Relaxed surfaces of Ta3C2Sn2 (R-3m)

Miller indices refer to the conventional cell with roughly a = 3.2 Å, c = 36.7 Å. A slab's termination, or an adsorbate's site, needn't be the most stable one. Unless it was free, the lattice is the bulk crystal's, which may come from another functional.

A (0001) slab (2 C, 2 Sn and 3 Ta atoms), relaxed in r2SCAN:
7
Lattice="3.1985 0 0 -1.5993 2.77 0 0 0 24.493" pbc="T T F"
Sn 0 0 7.282
Ta 0 1.847 9.781
C 1.599 0.923 10.938
Ta 0 0 12.247
C 0 1.847 13.555
Ta 1.599 0.923 14.712
Sn 0 0 17.211
